Relaxed structures: Pbcn W2C(010) on Pnma SnS(100)

4 cells of W2C(010) on 6 of SnS(100), with [100] along [012]; the film is strained by +4.4% and +3.1% in the plane and −3.6% along its normal. The learned potential PET-MAD placed the film on the substrate, for up to three pairs of terminations. DFT then relaxed up to 6 Å on each side of the interface, with the rest of the substrate held and the rest of the film rigid, and the same atoms of each slab alone.

The interface (32 C, 48 S, 48 Sn and 64 W atoms), relaxed in r2SCAN+rVV10:
192
Lattice="3.9622 8.8518 0 -7.9245 8.8518 0 0 0 46.08" pbc="T T F"
Sn -0.995 3.968 6.941
Sn -4.958 8.394 6.941
Sn -0.995 8.394 6.941
Sn 2.967 8.394 6.941
Sn -4.958 12.82 6.941
Sn -0.995 12.82 6.941
S 0.986 2.235 7.305
S -2.977 6.661 7.305
S 0.986 6.661 7.305
S -2.977 11.087 7.305
S 0.986 11.087 7.305
S -2.977 15.512 7.305
S -0.997 4.435 9.505
S -4.96 8.861 9.505
S -0.997 8.861 9.505
S 2.965 8.861 9.505
S -4.96 13.287 9.505
S -0.997 13.287 9.505
Sn -2.982 6.165 9.854
Sn 0.98 6.165 9.854
Sn -6.944 10.591 9.854
Sn -2.982 10.591 9.854
Sn 0.98 10.591 9.854
Sn -2.982 15.017 9.854
Sn -0.991 2.769 12.552
Sn -4.953 7.195 12.552
Sn -0.991 7.195 12.552
Sn 2.972 7.195 12.552
Sn -4.953 11.621 12.552
Sn -0.991 11.621 12.552
S -2.972 4.495 12.898
S 0.991 4.495 12.898
S -6.934 8.921 12.898
S -2.972 8.921 12.898
S 0.991 8.921 12.898
S -2.972 13.347 12.898
S -0.991 2.282 15.142
S -4.953 6.708 15.142
S -0.991 6.708 15.142
S 2.972 6.708 15.142
S -4.953 11.134 15.142
S -0.991 11.134 15.142
Sn -2.972 4.982 15.488
Sn 0.991 4.983 15.488
Sn -6.934 9.408 15.488
Sn -2.972 9.408 15.488
Sn 0.991 9.408 15.488
Sn -2.972 13.834 15.488
Sn -0.991 3.869 18.134
Sn -4.953 8.295 18.134
Sn -0.991 8.295 18.134
Sn 2.972 8.295 18.134
Sn -4.953 12.721 18.134
Sn -0.991 12.721 18.134
S -2.972 6.569 18.48
S 0.991 6.57 18.48
S -6.934 10.995 18.48
S -2.972 10.995 18.48
S 0.991 10.995 18.48
S -2.972 15.421 18.48
S -0.991 4.356 20.724
S -4.953 8.782 20.724
S -0.991 8.782 20.724
S 2.972 8.782 20.724
S -4.953 13.208 20.724
S -0.991 13.208 20.724
Sn -2.972 6.082 21.07
Sn 0.991 6.082 21.07
Sn -6.934 10.508 21.07
Sn -2.972 10.508 21.07
Sn 0.991 10.508 21.07
Sn -2.972 14.934 21.07
Sn -4.917 7.579 23.283
Sn -1.027 2.894 23.381
Sn -1.218 11.948 23.479
Sn -1.069 7.388 23.631
S -6.892 9.133 23.706
S -2.971 9.133 23.78
S -2.987 4.482 23.983
Sn 3.179 7.342 23.971
S -2.979 13.664 23.959
S 0.998 9.073 24.214
S 0.828 4.395 24.496
Sn -4.834 11.77 24.697
S -1.566 6.88 26.105
S -1.156 11.587 26.499
Sn -3.34 4.645 26.649
Sn 0.447 9.583 26.625
Sn -0.157 4.937 26.736
Sn -3.48 16.677 26.715
S -5.718 9.789 26.846
Sn -3.124 9.201 27.134
S -1.289 1.98 27.168
S -5.068 6.46 27.16
Sn -3.989 12.853 27.383
S 1.575 6.764 27.461
C -5.744 12.193 28.892
C -3.697 16.57 28.934
W -1.782 3.657 28.982
C -2.746 5.483 29.005
W 0.261 8.111 29.03
C -0.816 9.844 29.012
W -1.785 11.637 29.048
W 3.228 9.515 29.115
W -4.859 10.366 29.121
W -2.687 14.745 29.072
W 1.25 5.107 29.188
W -3.743 7.224 29.166
C -0.309 4.334 30.306
C 1.719 8.8 30.312
C -3.27 11.009 30.343
W -0.205 13.435 30.336
W 0.812 2.44 30.358
W -1.341 6.281 30.353
C -5.217 6.563 30.417
W 2.874 6.91 30.417
W -6.335 8.47 30.432
W -2.212 9.078 30.381
W 0.6 10.704 30.363
W -4.331 12.958 30.389
W -1.577 3.668 31.897
W 0.998 5.051 31.946
C -1.74 7.694 31.897
W 0.432 8.105 31.912
W 2.968 9.495 31.939
C -6.734 9.919 31.91
W -4.527 10.316 31.943
C 0.206 12.103 31.889
C -4.746 14.327 31.92
W -3.918 7.243 31.975
W -1.999 11.682 31.956
W -2.574 14.766 31.954
W 0.874 2.562 33.335
W -4.054 4.763 33.331
W -1.454 6.165 33.316
C 0.705 6.589 33.346
W 2.849 7.008 33.321
W -2.074 9.217 33.318
W 0.534 10.589 33.326
W -4.417 12.801 33.328
C -1.273 2.171 33.354
W -6.399 8.395 33.352
C -4.234 8.79 33.356
C -2.267 13.227 33.352
W -1.636 3.593 34.88
W 1.069 5.144 34.88
C -2.758 5.475 34.852
W -3.884 7.357 34.88
W 0.345 8.019 34.88
W 3.05 9.57 34.88
C -0.777 9.901 34.852
W -4.608 10.232 34.88
W -1.902 11.783 34.88
C -5.73 12.113 34.852
W -2.627 14.658 34.88
C -3.749 16.539 34.852
W 0.846 2.466 36.256
C -0.282 4.368 36.294
W -4.107 4.679 36.256
W -1.414 6.268 36.257
C -5.235 6.581 36.294
W 2.827 6.892 36.256
W -6.367 8.481 36.257
C 1.699 8.794 36.294
W -2.126 9.105 36.256
W 0.567 10.694 36.257
C -3.254 11.007 36.294
W -4.385 12.907 36.257
C -1.769 7.687 37.808
C -6.722 9.9 37.808
C 0.212 12.113 37.808
C -4.74 14.326 37.808
W -1.589 3.769 37.857
W 1.024 4.964 37.859
W -3.929 7.177 37.859
W 0.392 8.195 37.857
W 3.005 9.39 37.859
W -4.561 10.408 37.857
W -1.948 11.603 37.859
W -2.58 14.834 37.857
W 0.695 2.644 38.982
W -4.258 4.856 38.982
W -1.265 6.091 38.979
W 2.676 7.069 38.982
W -6.217 8.304 38.979
W -2.277 9.282 38.982
W 0.717 10.517 38.979
W -4.236 12.73 38.979
C -1.276 2.154 39.276
C 0.705 6.58 39.276
C -4.248 8.793 39.276
C -2.267 13.219 39.276

The strained slab of Pbcn W2C(010) alone (32 C and 64 W atoms), relaxed in r2SCAN+rVV10:
96
Lattice="3.9622 8.8518 0 -7.9245 8.8518 0 0 0 24" pbc="T T F"
C -2.167 5.935 6.809
C -7.12 8.148 6.809
C -0.186 10.361 6.809
C -5.139 12.574 6.809
W -0.134 1.111 7.11
W -1.228 4.12 7.111
W 1.847 5.537 7.11
W -3.106 7.75 7.11
W 0.753 8.546 7.111
W -4.2 10.759 7.111
W -1.125 12.176 7.11
W -2.219 15.185 7.111
C 0.309 4.829 8.232
W -3.559 5.101 8.218
W -0.775 6.77 8.219
C -4.643 7.042 8.232
W -5.728 8.982 8.219
C 2.29 9.255 8.232
W -1.578 9.527 8.218
W 1.206 11.195 8.219
C -2.662 11.468 8.232
W -6.531 11.74 8.218
W -3.747 13.408 8.219
W -4.55 16.166 8.218
W -0.419 1.064 9.83
C -3.158 3.722 9.77
W -0.944 4.167 9.831
W 1.562 5.49 9.83
W -3.391 7.703 9.83
C -1.177 8.148 9.77
W 1.037 8.593 9.831
C -6.13 10.361 9.77
W -3.915 10.806 9.831
W -1.41 12.129 9.83
C -4.148 14.787 9.77
W -1.934 15.232 9.831
C -0.681 2.616 11.238
W -3.473 5.232 11.216
W -0.861 6.639 11.216
C 1.3 7.042 11.238
W -5.814 8.851 11.216
C -3.653 9.255 11.237
W -1.492 9.658 11.216
W 1.12 11.065 11.216
W -6.445 11.871 11.216
W -3.833 13.277 11.216
C -1.672 13.681 11.238
W -4.464 16.297 11.216
C -2.166 5.935 12.74
C -7.119 8.148 12.74
C -0.185 10.361 12.74
C -5.138 12.574 12.74
W -0.32 1.178 12.768
W -1.044 4.054 12.768
W 1.661 5.604 12.768
W -3.292 7.817 12.768
W 0.937 8.48 12.768
W -4.016 10.693 12.768
W -1.311 12.243 12.768
W -2.035 15.118 12.768
W -3.515 5.139 14.144
W -0.822 6.729 14.145
W -5.775 8.942 14.145
W -1.534 9.565 14.144
W 1.159 11.155 14.145
W -6.487 11.778 14.144
W -3.793 13.367 14.145
W -4.506 16.204 14.144
C 0.31 4.828 14.182
C -4.643 7.041 14.182
C 2.291 9.254 14.182
C -2.662 11.467 14.182
W -0.366 0.999 15.748
C -3.158 3.722 15.697
W -0.997 4.229 15.745
W 1.615 5.424 15.748
W -3.337 7.637 15.748
C -1.177 8.148 15.697
W 0.984 8.655 15.745
C -6.13 10.361 15.697
W -3.969 10.868 15.745
W -1.356 12.063 15.748
C -4.149 14.787 15.697
W -1.988 15.294 15.745
W 1.286 3.104 16.87
W -3.666 5.317 16.87
W -0.673 6.551 16.867
W 3.268 7.53 16.87
W -5.625 8.764 16.867
W -1.685 9.743 16.87
W 1.308 10.977 16.867
W -3.644 13.19 16.867
C -0.684 2.614 17.165
C 1.297 7.04 17.165
C -3.656 9.253 17.165
C -1.675 13.679 17.165

The interface (32 C, 48 S, 48 Sn and 64 W atoms), relaxed in r2SCAN+rVV10:
192
Lattice="3.9622 8.8518 0 -7.9245 8.8518 0 0 0 46.08" pbc="T T F"
Sn -0.995 3.968 6.904
Sn -4.958 8.394 6.904
Sn -0.995 8.394 6.904
Sn 2.967 8.394 6.904
Sn -4.958 12.82 6.904
Sn -0.995 12.82 6.904
S 0.986 2.235 7.267
S -2.977 6.661 7.267
S 0.986 6.661 7.267
S -2.977 11.087 7.267
S 0.986 11.087 7.267
S -2.977 15.512 7.267
S -0.997 4.435 9.468
S -4.96 8.861 9.468
S -0.997 8.861 9.468
S 2.965 8.861 9.468
S -4.96 13.287 9.468
S -0.997 13.287 9.468
Sn -2.982 6.165 9.816
Sn 0.98 6.165 9.816
Sn -6.944 10.591 9.816
Sn -2.982 10.591 9.816
Sn 0.98 10.591 9.816
Sn -2.982 15.017 9.816
Sn -0.991 2.769 12.514
Sn -4.953 7.195 12.514
Sn -0.991 7.195 12.514
Sn 2.972 7.195 12.514
Sn -4.953 11.621 12.514
Sn -0.991 11.621 12.514
S -2.972 4.495 12.861
S 0.991 4.495 12.861
S -6.934 8.921 12.861
S -2.972 8.921 12.861
S 0.991 8.921 12.861
S -2.972 13.347 12.861
S -0.991 2.282 15.105
S -4.953 6.708 15.105
S -0.991 6.708 15.105
S 2.972 6.708 15.105
S -4.953 11.134 15.105
S -0.991 11.134 15.105
Sn -2.972 4.982 15.451
Sn 0.991 4.983 15.451
Sn -6.934 9.408 15.451
Sn -2.972 9.408 15.451
Sn 0.991 9.408 15.451
Sn -2.972 13.834 15.451
Sn -0.991 3.869 18.096
Sn -4.953 8.295 18.096
Sn -0.991 8.295 18.096
Sn 2.972 8.295 18.096
Sn -4.953 12.721 18.096
Sn -0.991 12.721 18.096
S -2.972 6.569 18.442
S 0.991 6.57 18.442
S -6.934 10.995 18.442
S -2.972 10.995 18.442
S 0.991 10.995 18.442
S -2.972 15.421 18.442
S -0.991 4.356 20.686
S -4.953 8.782 20.686
S -0.991 8.782 20.686
S 2.972 8.782 20.686
S -4.953 13.208 20.686
S -0.991 13.208 20.686
Sn -2.972 6.082 21.033
Sn 0.991 6.082 21.033
Sn -6.934 10.508 21.033
Sn -2.972 10.508 21.033
Sn 0.991 10.508 21.033
Sn -2.972 14.934 21.033
Sn -1.305 2.396 23.443
Sn 2.973 7.263 23.392
Sn -1.175 11.661 23.577
Sn -0.983 7.548 23.669
S -3.007 4.268 23.92
Sn -4.788 7.28 23.855
S -2.969 9.098 24.045
S 1.177 9.016 24.067
S -3.004 13.272 24.349
S -6.895 8.738 24.448
S 1.431 5.399 24.494
Sn -5.536 11.878 24.5
S -0.283 2.905 25.638
S -4.497 6.312 26.406
Sn -2.342 4.796 26.507
S -0.964 7.061 26.547
Sn -7.434 9.652 26.747
Sn -2.557 13.55 26.829
Sn 1.134 5.827 26.982
S -4.526 15.808 27.015
S -0.868 11.789 27.142
S -5.432 11.886 27.208
Sn -3.51 8.974 27.303
Sn 1.214 9.853 27.319
C -0.861 3.769 28.834
W -2.921 3.5 28.889
W -3.828 6.406 28.922
W -1.013 8.092 28.859
C 1.106 8.137 28.869
W 3.214 8.453 28.939
W -5.725 10.115 28.895
W 1.161 3.996 28.971
C -3.693 10.499 29.014
W -3.824 14.586 28.996
C -1.841 14.865 28.952
W -1.672 10.568 29.066
W -0.487 2.268 30.328
C -2.304 7.068 30.273
C -7.257 9.332 30.258
C -0.319 11.59 30.35
C -5.279 13.709 30.291
W -1.263 5.255 30.371
W 1.509 6.709 30.37
W -6.168 7.52 30.392
W -3.537 8.855 30.372
W 0.827 9.66 30.358
W -4.194 11.89 30.486
W -1.376 13.455 30.482
W -2.92 3.43 31.825
W 1.281 4.137 31.809
C 0.131 5.994 31.804
W -0.974 7.842 31.775
W 3.226 8.553 31.801
W -5.932 10.088 31.788
C 2.146 10.409 31.834
W -3.964 14.481 31.846
W -3.67 6.334 31.855
C -4.825 8.204 31.882
W -1.643 10.819 31.851
C -2.796 12.652 31.855
W -0.486 2.288 33.289
C -3.304 4.883 33.341
W -1.174 5.27 33.287
W 1.472 6.719 33.282
W -6.159 7.499 33.313
W -3.451 8.914 33.307
C -1.333 9.298 33.325
W 0.788 9.698 33.292
C -6.292 11.522 33.329
W -4.168 11.929 33.318
W -1.474 13.336 33.334
C -4.322 15.958 33.335
W -2.973 3.376 34.788
C -0.841 3.78 34.762
W 1.289 4.185 34.788
W -3.664 6.398 34.788
W -0.992 7.802 34.788
C 1.14 8.206 34.762
W 3.27 8.611 34.788
W -5.944 10.015 34.788
C -3.813 10.419 34.762
W -1.683 10.824 34.788
W -3.963 14.441 34.788
C -1.831 14.845 34.762
C -2.327 7.097 36.241
C -7.28 9.31 36.241
C -0.346 11.523 36.241
C -5.298 13.736 36.241
W -0.489 2.319 36.251
W -1.194 5.24 36.253
W 1.492 6.745 36.251
W -6.147 7.453 36.253
W -3.461 8.958 36.251
W 0.787 9.666 36.253
W -4.166 11.879 36.253
W -1.48 13.384 36.251
W -2.969 3.361 37.736
W 1.285 4.201 37.737
W -3.668 6.414 37.737
W -0.988 7.786 37.736
W 3.266 8.627 37.737
W -5.941 9.999 37.736
W -1.687 10.84 37.737
W -3.96 14.425 37.736
C 0.149 5.992 37.762
C -4.804 8.205 37.762
C 2.13 10.418 37.762
C -2.823 12.631 37.762
W -0.34 2.515 38.963
W -1.339 5.04 38.966
W 1.641 6.941 38.963
W -6.291 7.253 38.966
W -3.312 9.154 38.963
W 0.643 9.466 38.966
W -4.31 11.678 38.966
W -1.33 13.58 38.963
C -3.316 4.886 39.258
C -1.335 9.312 39.258
C -6.287 11.525 39.258
C -4.306 15.951 39.258

The strained slab of Pbcn W2C(010) alone (32 C and 64 W atoms), relaxed in r2SCAN+rVV10:
96
Lattice="3.9622 8.8518 0 -7.9245 8.8518 0 0 0 24" pbc="T T F"
C -0.849 3.737 6.732
C 1.132 8.164 6.732
C -3.82 10.377 6.732
C -1.839 14.802 6.732
W -2.835 3.631 7.023
W 1.138 3.844 7.023
W -3.815 6.057 7.023
W -0.854 8.056 7.023
W 3.119 8.27 7.023
W -5.806 10.269 7.023
W -1.834 10.483 7.023
W -3.825 14.695 7.023
C -2.334 7.057 8.233
C -7.287 9.27 8.233
C -0.353 11.483 8.232
C -5.306 13.696 8.232
W -0.46 2.246 8.312
W -1.236 5.23 8.312
W 1.52 6.671 8.312
W -6.189 7.443 8.312
W -3.433 8.884 8.312
W 0.745 9.655 8.312
W -4.208 11.869 8.312
W -1.451 13.311 8.312
W -2.981 3.339 9.789
W 1.284 4.136 9.79
C 0.142 5.95 9.772
W -3.669 6.349 9.79
W -1 7.765 9.789
C -4.811 8.163 9.772
W 3.265 8.562 9.79
W -5.953 9.978 9.789
C 2.123 10.376 9.772
W -1.687 10.775 9.79
C -2.83 12.589 9.772
W -3.972 14.404 9.789
W -0.493 2.241 11.243
W -1.204 5.234 11.243
W 1.488 6.667 11.243
W -6.156 7.446 11.243
W -3.465 8.88 11.243
W 0.778 9.66 11.243
W -4.175 11.872 11.243
W -1.484 13.306 11.243
C -3.325 4.844 11.275
C -1.344 9.27 11.276
C -6.296 11.483 11.276
C -4.315 15.909 11.275
W -2.98 3.333 12.733
C -0.848 3.737 12.707
W 1.282 4.142 12.733
W -3.671 6.355 12.733
W -0.999 7.759 12.733
C 1.133 8.163 12.707
W 3.263 8.568 12.733
W -5.952 9.972 12.733
C -3.82 10.376 12.707
W -1.69 10.781 12.733
W -3.97 14.398 12.733
C -1.839 14.802 12.707
W -0.496 2.276 14.196
W -1.201 5.197 14.198
W 1.485 6.702 14.196
C -2.334 7.054 14.186
W -6.154 7.41 14.198
W -3.468 8.915 14.196
C -7.287 9.267 14.186
W 0.78 9.623 14.198
C -0.353 11.48 14.186
W -4.173 11.836 14.198
W -1.487 13.341 14.196
C -5.306 13.693 14.186
W 1.278 4.158 15.682
C 0.142 5.949 15.707
W -3.675 6.371 15.682
W -0.995 7.743 15.68
C -4.811 8.162 15.707
W 3.259 8.584 15.682
W -5.948 9.956 15.68
C 2.123 10.375 15.707
W -1.694 10.797 15.682
W 0.986 12.169 15.68
C -2.83 12.588 15.707
W -3.967 14.382 15.68
W -0.347 2.472 16.908
W -1.346 4.997 16.911
W 1.634 6.898 16.908
W -6.298 7.21 16.911
W -3.319 9.111 16.908
W 0.635 9.422 16.911
W -4.317 11.635 16.911
W -1.338 13.537 16.908
C -3.323 4.843 17.202
C -1.342 9.269 17.202
C -6.295 11.482 17.202
C -4.313 15.908 17.202
